Relaxed crystal structures

Ni2CoSe4 (C2/m), relaxed in r2SCAN:
{"group": "C2/m", "cell": {"a": 12.113, "b": 3.634, "c": 6.163, "beta": 120}, "sites": [["Ni", "4i", 0.2606, 0, 0.2787], ["Co", "2a", 0, 0, 0], ["Se", "4i", 0.1199, 0, 0.4522], ["Se", "4i", 0.367, 0, 0.0261]]}

CoMnSe3 (Cc), relaxed in r2SCAN:
{"group": "Cc", "cell": {"a": 6.564, "b": 11.654, "c": 6.681, "beta": 108.97}, "sites": [["Mn", "4a", 0, 0.407, 0], ["Co", "4a", -0.0183, 0.7484, 0.0104], ["Se", "4a", 0.3603, 0.0791, 0.1196], ["Se", "4a", 0.3719, 0.4127, 0.1317], ["Se", "4a", 0.3631, 0.7466, 0.1357]]}

NiCoMnSe3 (Cc), relaxed in r2SCAN:
{"group": "Cc", "cell": {"a": 6.824, "b": 11.869, "c": 6.93, "beta": 111.04}, "sites": [["Mn", "4a", 0, 0.4188, 0], ["Co", "4a", -0.0048, 0.7547, 0.0037], ["Ni", "4a", -0.0204, 0.0961, -0.0296], ["Se", "4a", 0.3571, 0.0916, 0.1138], ["Se", "4a", 0.3915, 0.4292, 0.113], ["Se", "4a", 0.3753, 0.7471, 0.1385]]}

Ni3Co2Se5 (C2), relaxed in r2SCAN:
{"group": "I2", "cell": {"a": 8.754, "b": 5.429, "c": 8.45, "beta": 92.79}, "sites": [["Ni", "2a", 0, 0, 0], ["Co", "4c", 0.3986, -0.0591, 0.2014], ["Ni", "4c", 0.8023, -0.0449, 0.4172], ["Se", "2b", 0.5, 0.1853, 0], ["Se", "4c", 0.8886, 0.2048, 0.2112], ["Se", "4c", 0.3155, 0.212, 0.4016]]}

Zn3Ni3Co2Se8 (P-4), relaxed in r2SCAN:
{"group": "P-4", "cell": {"a": 5.562, "c": 10.999}, "sites": [["Co", "1a", 0, 0, 0], ["Co", "1d", 0.5, 0.5, 0.5], ["Ni", "1c", 0.5, 0.5, 0], ["Zn", "1b", 0, 0, 0.5], ["Ni", "2g", 0, 0.5, 0.2356], ["Zn", "2g", 0, 0.5, 0.7445], ["Se", "4h", 0.255, 0.2491, 0.1211], ["Se", "4h", 0.7315, 0.759, 0.6274]]}

Zn4Ni3Co2Se9 (C2), relaxed in r2SCAN:
{"group": "C2", "cell": {"a": 16.807, "b": 5.515, "c": 8.819, "beta": 108.55}, "sites": [["Ni", "2a", 0, 0, 0], ["Co", "4c", 0.0542, 0.5401, 0.3306], ["Ni", "4c", 0.1069, 0.0429, 0.6535], ["Zn", "4c", 0.1642, 0.5156, -0.0062], ["Zn", "4c", 0.2199, 0.0269, 0.3299], ["Se", "2b", 0, 0.2994, 0.5], ["Se", "4c", 0.058, 0.7921, 0.8241], ["Se", "4c", 0.1033, 0.2744, 0.1623], ["Se", "4c", 0.1652, 0.7777, 0.5042], ["Se", "4c", 0.2223, 0.2578, 0.8299]]}

Cd4Ni3Co2Se9 (C2), relaxed in r2SCAN:
{"group": "C2", "cell": {"a": 17.605, "b": 5.691, "c": 9.069, "beta": 108.41}, "sites": [["Ni", "2a", 0, 0, 0], ["Co", "4c", 0.0503, 0.5332, 0.3328], ["Ni", "4c", 0.1011, 0.0333, 0.6464], ["Cd", "4c", 0.1589, 0.5066, -0.0163], ["Cd", "4c", 0.2179, 0.0176, 0.33], ["Se", "2b", 0, 0.2934, 0.5], ["Se", "4c", 0.0505, 0.8032, 0.8159], ["Se", "4c", 0.0939, 0.2716, 0.1647], ["Se", "4c", 0.1553, 0.7611, 0.5064], ["Se", "4c", 0.2165, 0.2195, 0.819]]}

Zn2Ni3Co2Se7 (C2), relaxed in r2SCAN:
{"group": "C2", "cell": {"a": 12.435, "b": 5.497, "c": 8.668, "beta": 96.12}, "sites": [["Ni", "2a", 0, 0, 0], ["Co", "4c", 0.0721, 0.5338, 0.7153], ["Ni", "4c", 0.1367, 0.0189, 0.4511], ["Zn", "4c", 0.2123, 0.5208, 0.1466], ["Se", "2b", 0, 0.2946, 0.5], ["Se", "4c", 0.0716, 0.7925, 0.2273], ["Se", "4c", 0.1362, 0.2713, 0.926], ["Se", "4c", 0.2217, 0.7518, 0.6375]]}
